Relaxed structures from a DFT study of an adlayer of tmeda on Al/Co-terminated CoAl(110)

They can include metastable forms and reference structures, such as a clean host or a free molecule. Learned potentials proposed many of the starting structures, and made any amorphous part.

A slab (Al56C18Co56H48N6), relaxed in rev-vdW-DF2 with the first 56 atoms held:
184
Lattice="13.9062 0 0 -4.6354 11.472 0 0 0 25" pbc="T T F"
Al 0 0 6
Al 6.953 0 6
Co 4.635 0.819 6
Co 11.589 0.819 6
Al 2.318 1.639 6
Al 9.271 1.639 6
Co 0 2.458 6
Co 6.953 2.458 6
Al 4.635 3.278 6
Al 11.589 3.278 6
Co 2.318 4.097 6
Co 9.271 4.097 6
Al 0 4.917 6
Al 6.953 4.917 6
Co -2.318 5.736 6
Co 4.635 5.736 6
Al 2.318 6.555 6
Al 9.271 6.555 6
Co 0 7.375 6
Co 6.953 7.375 6
Al -2.318 8.194 6
Al 4.635 8.194 6
Co 2.318 9.014 6
Co 9.271 9.014 6
Al 0 9.833 6
Al 6.953 9.833 6
Co -2.318 10.653 6
Co 4.635 10.653 6
Al 3.477 0 8.007
Al 10.43 0 8.007
Co 1.159 0.819 8.007
Co 8.112 0.819 8.007
Al 5.794 1.639 8.007
Al 12.747 1.639 8.007
Co 3.477 2.458 8.007
Co 10.43 2.458 8.007
Al 1.159 3.278 8.007
Al 8.112 3.278 8.007
Co -1.159 4.097 8.007
Co 5.794 4.097 8.007
Al 3.477 4.917 8.007
Al 10.43 4.917 8.007
Co 1.159 5.736 8.007
Co 8.112 5.736 8.007
Al -1.159 6.555 8.007
Al 5.794 6.555 8.007
Co 3.477 7.375 8.007
Co 10.43 7.375 8.007
Al 1.159 8.194 8.007
Al 8.112 8.194 8.007
Co -1.159 9.014 8.007
Co 5.794 9.014 8.007
Al -3.477 9.833 8.007
Al 3.477 9.833 8.007
Co 1.159 10.653 8.007
Co 8.112 10.653 8.007
Al 0.009 0.007 10.05
Co 4.614 0.836 9.999
Co 11.588 0.815 9.976
Al 9.273 1.644 10.004
Co 0.017 2.445 10.002
Co 6.95 2.461 9.97
Al 4.624 3.27 10.047
Al 11.583 3.285 10.021
Co 2.323 4.074 9.997
Co 9.281 4.101 10.007
Al -0.007 4.923 10.015
Al 6.96 4.919 9.997
Co 4.64 5.734 9.973
Co 11.576 5.726 10.009
Al 9.273 6.549 10.01
Al 2.312 6.564 10.018
Co 0.013 7.382 10.011
Co 6.953 7.378 9.977
Al -2.31 8.183 10.006
Al 4.635 8.2 10.006
Co 2.309 9.007 10.011
Co 9.268 9.016 9.973
Al 0.003 9.828 10.012
Al 6.95 9.83 10.003
Co -2.327 10.674 9.996
Co 4.64 10.66 9.982
Al 2.32 11.467 10
Al 2.315 1.639 10.131
Co 8.122 0.818 11.919
Co 10.412 2.462 11.944
Co -1.175 4.106 11.948
Co 5.823 4.126 11.921
Co 1.153 5.749 11.945
Co 8.117 5.727 11.923
Co 10.43 7.34 11.926
Co 3.484 7.396 11.934
Co -1.135 9.004 11.932
Co 5.802 9.017 11.936
Co 1.16 10.644 11.921
Co 8.082 10.623 11.927
Al 5.843 1.627 12.021
Al 12.697 1.651 12.022
Al 3.466 4.963 12.007
Al -3.461 9.773 12.015
Al 1.145 3.303 12.075
Al 8.107 3.278 12.079
Al -1.155 6.55 12.1
Al 5.808 6.571 12.083
Al 8.115 8.174 12.091
Al 3.486 9.845 12.08
Al -1.153 11.45 12.064
Al 5.789 11.466 12.109
Co 1.088 0.786 12.202
Co 3.543 2.484 12.201
Al 10.411 4.899 12.429
Al 1.188 8.193 12.435
H 5.123 4.312 14.363
H 3.808 7.663 14.358
H 8.731 10.471 14.366
N 0.806 0.641 14.473
H 10.031 2.048 14.486
N 3.825 2.634 14.48
H 1.063 10.463 14.525
H 3.387 4.705 14.566
H -0.8 8.917 14.633
H -3.457 10.019 14.609
H 2.839 0.241 14.703
H 12.689 1.197 14.669
H 5.86 2.11 14.656
H -0.103 2.574 14.693
H 1.796 3.016 14.727
H 10.957 6.973 14.703
H 5.663 8.898 14.732
H 4.751 0.731 14.76
H 8.655 6.489 14.761
N 1.238 8.408 14.838
C 4.189 4.014 14.866
H 8.037 4.844 14.926
N 10.159 5.033 14.924
C -4.239 10.746 14.879
C -0.236 1.537 15.027
C 4.888 1.777 15.048
H -1.76 5.682 15.041
H -0.472 7.206 15.006
H 2.709 9.924 14.955
H 8.612 2.925 15.058
H 1.739 6.411 15.121
C 2.092 0.899 15.171
C 2.547 2.354 15.18
C -0.167 8.235 15.226
C 1.646 9.779 15.163
C 8.819 5.531 15.274
C 11.142 6.057 15.288
H 8.846 0.023 15.37
C 9.617 2.599 15.369
H 11.551 3.58 15.448
C 3.554 7.494 15.426
C 2.041 7.383 15.553
C 10.497 3.806 15.679
H 3.982 6.498 15.69
C 5.606 8.646 15.805
H 7.529 1.106 15.909
H 4.321 4.077 15.967
H 6.175 7.697 15.961
H 9.514 10.71 15.978
H -0.225 1.489 16.135
H 11.152 0.476 16.22
H 1.975 0.562 16.223
C 8.492 0.666 16.206
H 4.9 1.865 16.155
H 2.668 2.675 16.236
N 4.214 8.529 16.221
H 1.461 10.005 16.235
H -0.303 8.436 16.309
H 8.73 5.673 16.371
H 11.094 6.289 16.373
H 6.101 9.443 16.379
N 9.44 1.724 16.526
H 1.738 7.372 16.62
H 10.423 4.028 16.766
C 10.691 1.141 16.986
H 8.333 0.024 17.085
H 11.415 1.926 17.247
C 4.127 8.277 17.649
H 10.503 0.539 17.889
H 4.588 7.301 17.936
H 3.081 8.274 17.987
H 4.654 9.074 18.194

A slab (Al56C24Co56H64N8), relaxed in rev-vdW-DF2 with the first 56 atoms held:
208
Lattice="13.9062 0 0 -4.6354 11.472 0 0 0 25" pbc="T T F"
Al 0 0 6
Al 6.953 0 6
Co 4.635 0.819 6
Co 11.589 0.819 6
Al 2.318 1.639 6
Al 9.271 1.639 6
Co 0 2.458 6
Co 6.953 2.458 6
Al 4.635 3.278 6
Al 11.589 3.278 6
Co 2.318 4.097 6
Co 9.271 4.097 6
Al 0 4.917 6
Al 6.953 4.917 6
Co -2.318 5.736 6
Co 4.635 5.736 6
Al 2.318 6.555 6
Al 9.271 6.555 6
Co 0 7.375 6
Co 6.953 7.375 6
Al -2.318 8.194 6
Al 4.635 8.194 6
Co 2.318 9.014 6
Co 9.271 9.014 6
Al 0 9.833 6
Al 6.953 9.833 6
Co -2.318 10.653 6
Co 4.635 10.653 6
Al 3.477 0 8.007
Al 10.43 0 8.007
Co 1.159 0.819 8.007
Co 8.112 0.819 8.007
Al 5.794 1.639 8.007
Al 12.747 1.639 8.007
Co 3.477 2.458 8.007
Co 10.43 2.458 8.007
Al 1.159 3.278 8.007
Al 8.112 3.278 8.007
Co -1.159 4.097 8.007
Co 5.794 4.097 8.007
Al 3.477 4.917 8.007
Al 10.43 4.917 8.007
Co 1.159 5.736 8.007
Co 8.112 5.736 8.007
Al -1.159 6.555 8.007
Al 5.794 6.555 8.007
Co 3.477 7.375 8.007
Co 10.43 7.375 8.007
Al 1.159 8.194 8.007
Al 8.112 8.194 8.007
Co -1.159 9.014 8.007
Co 5.794 9.014 8.007
Al -3.477 9.833 8.007
Al 3.477 9.833 8.007
Co 1.159 10.653 8.007
Co 8.112 10.653 8.007
Al 13.901 0.005 10.015
Co 4.641 0.805 9.999
Co 11.597 0.826 10.01
Al 2.304 1.645 10.015
Al 9.272 1.637 10
Co -0.015 2.448 10.012
Co 6.958 2.454 9.976
Al 4.635 3.285 10.011
Al 11.589 3.272 10.014
Co 2.332 4.104 10.013
Co 9.268 4.099 9.983
Al 0.009 4.907 10.001
Al 6.954 4.922 10.009
Co 4.629 5.731 10.01
Co 11.586 5.738 9.979
Al 2.326 6.546 10.015
Al 9.27 6.556 10.017
Co -0.006 7.384 9.984
Co 6.958 7.382 9.991
Al -2.32 8.191 10.022
Al 4.641 8.189 10.005
Co 2.307 9.028 9.991
Co 9.273 9.01 9.987
Al 6.955 9.839 10.014
Co -2.311 10.64 9.99
Co 4.63 10.654 9.98
Al 0.01 9.841 10.063
Al 2.304 11.466 10.059
Co 8.141 0.844 11.941
Co 10.418 2.449 11.92
Co 3.477 2.483 11.926
Co -1.151 4.083 11.921
Co 5.795 4.112 11.927
Co 1.176 5.714 11.93
Co 8.113 5.739 11.944
Co 3.489 7.371 11.932
Co 5.796 9.012 11.936
Co 8.111 10.678 11.942
Al 3.427 0.038 12.043
Co 1.114 0.825 11.952
Al 5.806 1.665 12.04
Co 10.424 7.364 11.954
Al 1.185 8.149 12.032
Co -1.165 9 11.994
Al 3.495 9.83 12.033
Al 1.159 3.268 12.105
Al 8.105 3.292 12.109
Al 10.432 4.907 12.082
Al -1.143 6.512 12.05
Al 5.804 6.554 12.098
Al 8.109 8.206 12.116
Al -3.502 9.848 12.068
Al 5.802 11.466 12.091
Co 1.134 10.641 12.18
Al 3.499 4.942 12.448
Al 12.721 1.652 12.477
H -0.985 8.7 13.726
H 10.865 7.429 14.414
H 7.672 0.085 14.513
H 3.76 7.665 14.495
N 1.137 10.616 14.462
H 10.273 1.862 14.631
H 3.552 2.769 14.569
H 11.071 3.452 14.584
H 5.81 8.893 14.627
H 4.074 0.427 14.677
H 5.657 1.23 14.721
H 1.164 8.542 14.749
H 3.088 9.773 14.652
N 12.385 1.819 14.834
H 5.171 3.48 14.797
N 3.587 4.867 14.808
C -0.914 9.139 14.807
H -1.513 10.058 14.811
H 7.101 11.307 14.781
H 0.463 0.066 14.877
H -0.546 3.66 14.865
H 1.658 4.073 14.92
H 1.708 5.84 14.891
H 5.424 5.866 14.916
C 5.106 0.335 15.039
H -0.688 6.372 14.956
C 2.542 10.677 14.952
C 11.083 2.466 15.071
C 4.122 3.533 15.126
H 7.879 4.356 15.146
C 0.556 9.398 15.09
H 0.515 2.264 15.191
C 2.203 4.947 15.295
H -3.451 8.915 15.316
C -0.476 2.692 15.386
H 8.137 6.086 15.393
C -2.915 7.96 15.396
C 12.335 0.472 15.458
C 4.467 5.87 15.468
C 3.889 7.288 15.532
H 9.468 4.941 15.735
H 6.701 7.752 15.673
N -1.519 8.198 15.714
C 5.962 8.584 15.677
H 8.91 10.191 15.67
C 9.052 11.294 15.71
C 8.364 5.09 15.804
C -0.793 6.947 15.902
H 2.892 7.266 16.003
H 5.122 0.283 16.146
H 2.222 0.748 16.124
H 7.84 2.375 16.051
H 2.551 10.753 16.055
H 10.912 2.588 16.16
H 4.057 3.339 16.217
H 10.527 7.347 16.182
H 6.412 9.427 16.226
H 0.685 9.487 16.191
H 0.209 7.136 16.312
N 4.688 8.248 16.287
H 11.786 0.544 16.419
H 2.165 4.948 16.405
H -0.598 2.833 16.477
H 4.685 5.511 16.494
H -1.344 6.324 16.622
H 9.249 0.622 16.782
H -2.41 10.604 16.911
N 0.377 0.241 16.983
C 1.83 0.172 16.977
H 6.38 2.814 16.962
C 7.441 2.526 17.069
N 7.875 4.986 17.174
H 8.184 7.03 17.555
N 7.493 1.234 17.75
C 4.803 7.945 17.703
C 8.814 0.632 17.793
H 9.276 3.496 17.767
C 8.174 3.684 17.766
H 2.224 0.619 17.903
H 5.441 7.062 17.929
C 8.433 6.052 17.993
H 9.544 5.985 18.078
H 3.802 7.76 18.125
H 9.334 9.889 18.064
C 9.094 10.978 18.109
H 4.094 11.06 18.134
H 8 11.082 18.137
H 5.242 8.811 18.224
H 9.527 1.153 18.472
H 7.857 3.723 18.821
H 5.81 1.632 18.931
C 6.818 1.2 19.032
H 8.011 6.008 19.009
H -4.41 11.379 19.051
H 6.712 0.154 19.361
H 7.346 1.749 19.844

A slab (Al56C24Co56H64N8), relaxed in rev-vdW-DF2 with the first 56 atoms held:
208
Lattice="13.9062 0 0 -4.6354 11.472 0 0 0 25" pbc="T T F"
Al 0 0 6
Al 6.953 0 6
Co 4.635 0.819 6
Co 11.589 0.819 6
Al 2.318 1.639 6
Al 9.271 1.639 6
Co 0 2.458 6
Co 6.953 2.458 6
Al 4.635 3.278 6
Al 11.589 3.278 6
Co 2.318 4.097 6
Co 9.271 4.097 6
Al 0 4.917 6
Al 6.953 4.917 6
Co -2.318 5.736 6
Co 4.635 5.736 6
Al 2.318 6.555 6
Al 9.271 6.555 6
Co 0 7.375 6
Co 6.953 7.375 6
Al -2.318 8.194 6
Al 4.635 8.194 6
Co 2.318 9.014 6
Co 9.271 9.014 6
Al 0 9.833 6
Al 6.953 9.833 6
Co -2.318 10.653 6
Co 4.635 10.653 6
Al 3.477 0 8.007
Al 10.43 0 8.007
Co 1.159 0.819 8.007
Co 8.112 0.819 8.007
Al 5.794 1.639 8.007
Al 12.747 1.639 8.007
Co 3.477 2.458 8.007
Co 10.43 2.458 8.007
Al 1.159 3.278 8.007
Al 8.112 3.278 8.007
Co -1.159 4.097 8.007
Co 5.794 4.097 8.007
Al 3.477 4.917 8.007
Al 10.43 4.917 8.007
Co 1.159 5.736 8.007
Co 8.112 5.736 8.007
Al -1.159 6.555 8.007
Al 5.794 6.555 8.007
Co 3.477 7.375 8.007
Co 10.43 7.375 8.007
Al 1.159 8.194 8.007
Al 8.112 8.194 8.007
Co -1.159 9.014 8.007
Co 5.794 9.014 8.007
Al -3.477 9.833 8.007
Al 3.477 9.833 8.007
Co 1.159 10.653 8.007
Co 8.112 10.653 8.007
Co 4.63 0.825 9.979
Co 11.583 0.825 9.979
Al 2.318 1.633 10.008
Al 9.272 1.633 10.008
Co -0.005 2.477 9.995
Co 6.948 2.477 9.996
Co 2.318 4.098 9.982
Co 9.271 4.098 9.983
Co -2.305 5.719 9.998
Co 4.649 5.719 9.997
Al 2.319 6.56 10.003
Al 9.272 6.56 10.003
Co -0.002 7.364 9.976
Co 6.951 7.364 9.976
Al -2.323 8.201 10.012
Al 4.63 8.201 10.011
Co 2.328 9.025 10.001
Co 9.281 9.025 10.001
Al -0.006 9.833 10.004
Al 6.947 9.833 10.004
Co -2.327 10.646 10.006
Co 4.626 10.647 10.006
Al -4.629 11.468 10.012
Al 2.324 11.468 10.012
Al 4.646 3.286 10.06
Al 11.6 3.286 10.061
Al -0.007 4.908 10.058
Al 6.946 4.908 10.059
Co 1.161 0.813 11.936
Co 8.114 0.814 11.936
Co 3.456 2.429 11.946
Co 10.409 2.43 11.947
Co 1.183 5.76 11.943
Co 8.136 5.759 11.945
Co 3.472 7.392 11.926
Co 10.425 7.391 11.927
Co -1.183 9.022 11.93
Co 5.77 9.022 11.929
Co 1.161 10.653 11.916
Co 8.114 10.653 11.916
Al 5.795 1.61 12.022
Al 12.748 1.611 12.023
Al 1.152 8.211 12.043
Al 8.105 8.211 12.042
Al 1.184 3.268 12.076
Al 8.135 3.268 12.079
Al 3.466 4.921 12.053
Al 10.421 4.92 12.056
Al -1.166 6.588 12.054
Al 5.786 6.587 12.053
Al -1.171 11.452 12.118
Al 5.783 11.453 12.118
Co -1.138 4.107 12.18
Co 5.81 4.105 12.182
Al -3.484 9.841 12.466
Al 3.47 9.842 12.466
H 4.751 2.152 14.524
H 11.742 2.152 14.532
H 1.28 6.128 14.48
H 8.2 6.108 14.457
H -0.382 1.991 14.605
H 6.533 1.982 14.608
N -1.102 3.985 14.56
N 5.822 3.98 14.556
H 1.331 8.786 14.614
H 8.273 8.782 14.611
H 1.247 10.57 14.621
H 8.194 10.566 14.617
H 3.736 4.215 14.722
H 10.719 4.213 14.729
H 1.036 0.368 14.841
H 7.997 0.379 14.829
H 0.972 3.871 14.848
H -2.283 5.741 14.819
H 4.646 5.741 14.81
H -0.405 6.526 14.784
H 6.523 6.519 14.789
H 3.326 7.691 14.834
H 10.263 7.68 14.831
N -3.758 9.763 14.792
N 3.204 9.773 14.791
H 7.893 3.853 14.858
H 3.387 0.159 15.017
H 10.349 0.172 15.015
C 5.671 2.568 14.961
C 12.662 2.572 14.965
H -2.078 8.487 14.998
H 4.889 8.503 14.997
C 4.651 4.686 15.112
C 11.633 4.686 15.119
C 1.754 9.694 15.061
C 8.697 9.689 15.059
C 7.378 5.95 15.186
C 0.447 5.962 15.195
C 7.054 4.449 15.258
C 0.132 4.458 15.257
C -3.133 8.534 15.303
C 3.834 8.547 15.303
C -3.287 10.998 15.484
C 3.673 11.012 15.478
C -1.801 11.105 15.831
C 5.159 11.12 15.829
H -1.342 10.111 15.928
H 5.617 10.127 15.931
H 5.618 2.5 16.067
H 12.616 2.502 16.071
H 8.515 9.652 16.15
H 4.654 4.611 16.22
H 11.636 4.609 16.226
H 1.575 9.656 16.153
H 3.11 2.3 16.324
H 10.081 2.316 16.316
H 0.024 4.167 16.325
H 6.937 4.165 16.326
H 9.734 5.895 16.341
H 2.792 5.944 16.382
H -3.229 8.464 16.405
H 3.742 8.479 16.406
H -3.831 11.067 16.447
H 3.126 11.086 16.439
N 0.805 6.582 16.473
N 7.76 6.568 16.458
H 1.487 1.757 16.826
H 8.451 1.78 16.804
H -1.144 7.232 16.896
H 5.828 7.252 16.903
H 5.124 0.59 16.995
H 12.08 0.602 17
N 2.988 0.306 17.125
N 9.944 0.325 17.121
C 2.557 1.698 17.076
C 9.518 1.718 17.065
C 1.969 5.993 17.106
C 8.924 5.963 17.078
C -0.304 6.73 17.398
C 6.665 6.735 17.395
H 8.74 4.942 17.485
H 1.798 4.966 17.504
C 4.335 0.162 17.652
C 11.288 0.178 17.655
H -0.678 5.766 17.816
H 6.278 5.778 17.816
H -0.074 10.566 17.792
H 6.874 10.582 17.799
H 9.268 6.594 17.913
H 2.289 6.624 17.951
H 2.697 2.161 18.064
H 9.651 2.183 18.053
H 0.013 7.354 18.249
H 7.002 7.352 18.243
H 4.401 0.659 18.631
H 11.351 0.678 18.633

A slab (Al56C24Co56H64N8), relaxed in rev-vdW-DF2 with the first 56 atoms held:
208
Lattice="13.9062 0 0 -4.6354 11.472 0 0 0 25" pbc="T T F"
Al 0 0 6
Al 6.953 0 6
Co 4.635 0.819 6
Co 11.589 0.819 6
Al 2.318 1.639 6
Al 9.271 1.639 6
Co 0 2.458 6
Co 6.953 2.458 6
Al 4.635 3.278 6
Al 11.589 3.278 6
Co 2.318 4.097 6
Co 9.271 4.097 6
Al 0 4.917 6
Al 6.953 4.917 6
Co -2.318 5.736 6
Co 4.635 5.736 6
Al 2.318 6.555 6
Al 9.271 6.555 6
Co 0 7.375 6
Co 6.953 7.375 6
Al -2.318 8.194 6
Al 4.635 8.194 6
Co 2.318 9.014 6
Co 9.271 9.014 6
Al 0 9.833 6
Al 6.953 9.833 6
Co -2.318 10.653 6
Co 4.635 10.653 6
Al 3.477 0 8.007
Al 10.43 0 8.007
Co 1.159 0.819 8.007
Co 8.112 0.819 8.007
Al 5.794 1.639 8.007
Al 12.747 1.639 8.007
Co 3.477 2.458 8.007
Co 10.43 2.458 8.007
Al 1.159 3.278 8.007
Al 8.112 3.278 8.007
Co -1.159 4.097 8.007
Co 5.794 4.097 8.007
Al 3.477 4.917 8.007
Al 10.43 4.917 8.007
Co 1.159 5.736 8.007
Co 8.112 5.736 8.007
Al -1.159 6.555 8.007
Al 5.794 6.555 8.007
Co 3.477 7.375 8.007
Co 10.43 7.375 8.007
Al 1.159 8.194 8.007
Al 8.112 8.194 8.007
Co -1.159 9.014 8.007
Co 5.794 9.014 8.007
Al -3.477 9.833 8.007
Al 3.477 9.833 8.007
Co 1.159 10.653 8.007
Co 8.112 10.653 8.007
Al 0.005 0.001 10.011
Al 6.952 0.002 10.012
Co 4.623 0.83 10.01
Co 11.594 0.816 9.976
Al 9.269 1.645 10.007
Co 0.007 2.45 9.98
Co 6.95 2.462 9.986
Al 11.585 3.279 10
Co 2.326 4.079 9.987
Co 9.266 4.094 9.985
Al -0.006 4.919 10.008
Al 6.954 4.917 10.002
Co -2.306 5.744 10.009
Co 4.633 5.744 9.977
Al 2.313 6.565 10.007
Al 9.278 6.552 10.008
Co -0.012 7.365 10.005
Co 6.942 7.392 9.995
Al -2.316 8.191 10.019
Co 2.325 9.014 9.993
Co 9.27 9.019 9.977
Al -0.005 9.825 10.015
Co 4.645 10.64 9.998
Co -2.322 10.656 9.988
Al 2.329 1.641 10.068
Al 4.625 3.268 10.057
Al 4.646 8.207 10.063
Al 6.944 9.828 10.054
Co 8.121 0.827 11.935
Co 10.43 2.472 11.931
Co -1.172 4.1 11.914
Co 5.822 4.121 11.935
Co 1.145 5.734 11.916
Co 8.099 5.733 11.925
Co 10.448 7.361 11.942
Co -1.166 8.981 11.95
Co 1.149 10.656 11.94
Co 8.141 10.668 11.94
Al 10.428 0.041 12.034
Co 1.135 0.801 11.972
Al 1.135 3.286 12.048
Al 3.463 4.937 12.009
Co 3.452 7.382 11.97
Al 8.151 8.184 12.033
Al 5.827 1.639 12.066
Al 12.734 1.656 12.085
Al 8.118 3.281 12.129
Al 10.413 4.918 12.08
Al 5.795 6.553 12.053
Al 1.129 8.2 12.082
Al -3.466 9.809 12.104
Al 3.458 9.86 12.071
Al -1.164 11.434 12.078
Co 3.485 2.463 12.195
Co 5.816 9.034 12.191
Al -1.175 6.534 12.457
H 1.16 0.851 14.216
H 3.332 7.779 14.162
H 7.64 10.468 14.347
H 5.002 4.192 14.407
H 1.012 5.819 14.426
N 3.576 2.619 14.506
H 10.15 7.167 14.5
N 6.006 9.103 14.477
H -0.655 4.189 14.584
H 3.298 4.729 14.611
H 6.04 11.226 14.635
H 4.408 0.652 14.736
N -1.043 6.245 14.723
H 6.495 7.026 14.692
H 7.88 8.126 14.662
H 5.583 1.992 14.783
H 1.566 3.17 14.768
H 11.537 4.572 14.77
H 0.637 7.511 14.848
H 4.121 9.957 14.828
H 9.561 3.376 14.859
C 4.042 3.97 14.901
C 6.679 10.364 14.879
C 6.85 8.011 15.02
H 13.012 1.626 15.137
C 4.571 1.681 15.083
C -1.363 4.857 15.097
H 7.855 4.965 15.114
C 0.376 6.468 15.055
C 3.878 7.818 15.141
H -1.626 8.217 15.083
C 1.658 1.038 15.198
C 2.269 2.441 15.208
H 4.522 6.927 15.169
C 4.708 9.102 15.206
H 9.772 9.439 15.232
H 2.439 0.268 15.297
C 10.556 6.962 15.513
C -1.841 7.221 15.509
H 1.767 9.29 15.466
H 9.495 1.801 15.65
H 10.342 5.905 15.73
C 9.299 2.872 15.802
H 4.17 4.012 16.005
H 6.864 10.357 15.974
N 7.895 3.112 16.104
C 7.616 4.541 16.103
H 0.565 6.252 16.124
H 6.869 8.055 16.127
C -0.521 1.611 16.174
H 4.511 1.717 16.189
H -1.274 4.726 16.195
N 2.916 7.696 16.229
N 0.682 0.804 16.257
H 2.431 2.74 16.265
H 6.547 4.713 16.305
C 9.941 9.185 16.29
H 4.936 9.308 16.275
H 7.203 0.587 16.416
C 2.098 8.886 16.437
H -0.371 2.661 16.508
N 9.817 7.754 16.49
H 9.974 3.249 16.611
H -1.463 7.206 16.552
H -2.966 9.586 16.575
H 12.602 1.174 16.818
H 8.202 5.091 16.875
H 9.192 9.716 16.895
H 1.201 8.617 17.021
H 2.622 9.687 16.998
H 8.711 0.703 17.343
H 4.033 6.271 17.29
C 7.641 0.972 17.355
C 7.492 2.502 17.366
H 6.435 2.767 17.541
C 3.487 7.209 17.471
H 0.583 11.356 17.501
H 2.144 0.166 17.621
C 1.235 0.786 17.597
C 10.046 7.375 17.872
H 1.494 1.794 17.994
H 9.934 6.286 17.986
H 4.184 7.928 17.961
H 8.076 2.934 18.216
H 2.675 7.002 18.188
H 0.501 0.344 18.291
H -2.856 7.662 18.261
C 5.585 0.246 18.474
N 7.034 0.256 18.475
H 9.296 7.867 18.512
H 5.118 1.238 18.672
H 0.59 11.027 19.252
H 8.69 0.554 19.724
C 7.591 0.597 19.772
H 7.303 1.607 20.137
H 2.615 11.337 20.52
